Relaxed crystal structures

KZn(BH4)3 (R3), relaxed in r2SCAN:
{"group": "R3", "cell": {"a": 7.549, "c": 11.834}, "sites": [["K", "3a", 0, 0, 0], ["Zn", "3a", 0, 0, 0.5047], ["B", "9b", 0.0306, 0.3882, 0.1657], ["H", "9b", 0.047, 0.2242, 0.5872], ["H", "9b", 0.117, 0.4401, 0.8553], ["H", "9b", 0.1519, 0.4469, 0.0842], ["H", "9b", 0.1882, 0.4432, 0.472]]}

K2ReH9 (R32), relaxed in r2SCAN:
{"group": "R32", "cell": {"a": 6.295, "c": 15.001}, "sites": [["Re", "3a", 0, 0, 0], ["K", "6c", 0, 0, 0.2466], ["H", "9d", 0.2643, 0, 0], ["H", "18f", 0.1869, 0.1945, 0.08]]}

K2TcH9 (R32), relaxed in r2SCAN:
{"group": "R32", "cell": {"a": 6.29, "c": 15.005}, "sites": [["Tc", "3a", 0, 0, 0], ["K", "6c", 0, 0, 0.2465], ["H", "9d", 0.2613, 0, 0], ["H", "18f", 0.1844, 0.1944, 0.0789]]}

KTcAgH9 (P-6m2), relaxed in r2SCAN:
{"group": "P-6m2", "cell": {"a": 5.166, "c": 5.249}, "sites": [["Tc", "1a", 0, 0, 0], ["Ag", "1c", "1/3", "2/3", 0], ["K", "1f", "2/3", "1/3", 0.5], ["H", "3j", 0.8172, 0.1828, 0], ["H", "6n", 0.1323, 0.8677, 0.2319]]}

KTcCuH9 (P-6m2), relaxed in r2SCAN:
{"group": "P-6m2", "cell": {"a": 4.873, "c": 5.359}, "sites": [["Tc", "1a", 0, 0, 0], ["Cu", "1c", "1/3", "2/3", 0], ["K", "1f", "2/3", "1/3", 0.5], ["H", "3j", 0.8072, 0.1928, 0], ["H", "6n", 0.1474, 0.8526, 0.2186]]}

KTcAuH9 (Imm2), relaxed in r2SCAN:
{"group": "Imm2", "cell": {"a": 5.423, "b": 6.562, "c": 8.19}, "sites": [["Tc", "2a", 0, 0, 0], ["Au", "2b", 0, 0.5, 0.5856], ["K", "2a", 0, 0, 0.4826], ["H", "4c", 0.2077, 0, 0.172], ["H", "2a", 0, 0, 0.8023], ["H", "4d", 0, 0.2342, 0.0786], ["H", "8e", 0.2097, 0.1493, 0.9137]]}

KTcTlH9 (P3m1), relaxed in r2SCAN:
{"group": "P3m1", "cell": {"a": 5.714, "c": 5.172}, "sites": [["Tc", "1a", 0, 0, 0], ["Tl", "1b", "1/3", "2/3", 0.33], ["K", "1c", "2/3", "1/3", 0.6051], ["H", "3d", 0.8334, 0.1666, 0.0061], ["H", "3d", 0.1122, 0.8878, 0.2408], ["H", "3d", 0.1216, 0.8784, 0.77]]}

KTcTlH9 (R3), relaxed in r2SCAN:
{"group": "R3", "cell": {"a": 6.517, "c": 14.089}, "sites": [["Tc", "3a", 0, 0, 0], ["K", "3a", 0, 0, 0.2629], ["Tl", "3a", 0, 0, 0.7523], ["H", "9b", 0.2583, 0.0125, 0], ["H", "9b", 0.1734, 0.1896, 0.0845], ["H", "9b", 0.1864, 0.1888, 0.9174]]}

KTcH7 (I4/mmm), relaxed in r2SCAN:
{"group": "I4/mmm", "cell": {"a": 6.751, "c": 11.664}, "sites": [["K", "4d", 0, 0.5, 0.25], ["Tc", "4e", 0, 0, 0.1091], ["H", "8i", 0.1997, 0, 0], ["H", "16m", 0.1543, 0.1543, 0.1716], ["H", "4e", 0, 0, 0.2491]]}

KTcCuH9 (Amm2), relaxed in r2SCAN:
{"group": "Amm2", "cell": {"a": 5.243, "b": 5.098, "c": 9.657}, "sites": [["K", "2a", 0, 0, 0], ["Tc", "2b", 0.5, 0, 0.2937], ["Cu", "2b", 0.5, 0, 0.7745], ["H", "2b", 0.5, 0, 0.1233], ["H", "4c", 0.2346, 0, 0.3857], ["H", "4e", 0.5, 0.2387, 0.4155], ["H", "8f", 0.2947, 0.2352, 0.2316]]}

KTcAgH9 (Amm2), relaxed in r2SCAN:
{"group": "Amm2", "cell": {"a": 5.161, "b": 5.282, "c": 9.002}, "sites": [["K", "2a", 0, 0, 0], ["Tc", "2b", 0.5, 0, 0.3276], ["Ag", "2b", 0.5, 0, 0.6633], ["H", "2b", 0.5, 0, 0.1457], ["H", "4c", 0.2189, 0, 0.4136], ["H", "4e", 0.5, 0.2206, 0.4611], ["H", "8f", 0.2878, 0.2253, 0.2654]]}

KTcCuH9 (Amm2), relaxed in r2SCAN:
{"group": "Amm2", "cell": {"a": 5.229, "b": 4.998, "c": 8.543}, "sites": [["K", "2a", 0, 0, 0], ["Tc", "2b", 0.5, 0, 0.322], ["Cu", "2b", 0.5, 0, 0.6606], ["H", "2b", 0.5, 0, 0.1305], ["H", "4c", 0.2171, 0, 0.4055], ["H", "4e", 0.5, 0.2122, 0.4747], ["H", "8f", 0.3028, 0.252, 0.2558]]}

KGaH4 (Cmcm), relaxed in r2SCAN:
{"group": "Cmcm", "cell": {"a": 7.588, "b": 6.987, "c": 7.84}, "sites": [["K", "4c", 0, 0.6764, 0.25], ["Ga", "4c", 0, 0.1743, 0.25], ["H", "8g", 0.168, 0.0396, 0.25], ["H", "8f", 0, 0.3098, 0.0882]]}

KTcCuH9 (Amm2), relaxed in PBE:
{"group": "Amm2", "cell": {"a": 5.333, "b": 5.143, "c": 10.006}, "sites": [["K", "2a", 0, 0, 0], ["Tc", "2b", 0.5, 0, 0.2839], ["Cu", "2b", 0.5, 0, 0.7718], ["H", "2b", 0.5, 0, 0.1181], ["H", "4c", 0.2348, 0, 0.371], ["H", "4e", 0.5, 0.2367, 0.4038], ["H", "8f", 0.2984, 0.2348, 0.2237]]}
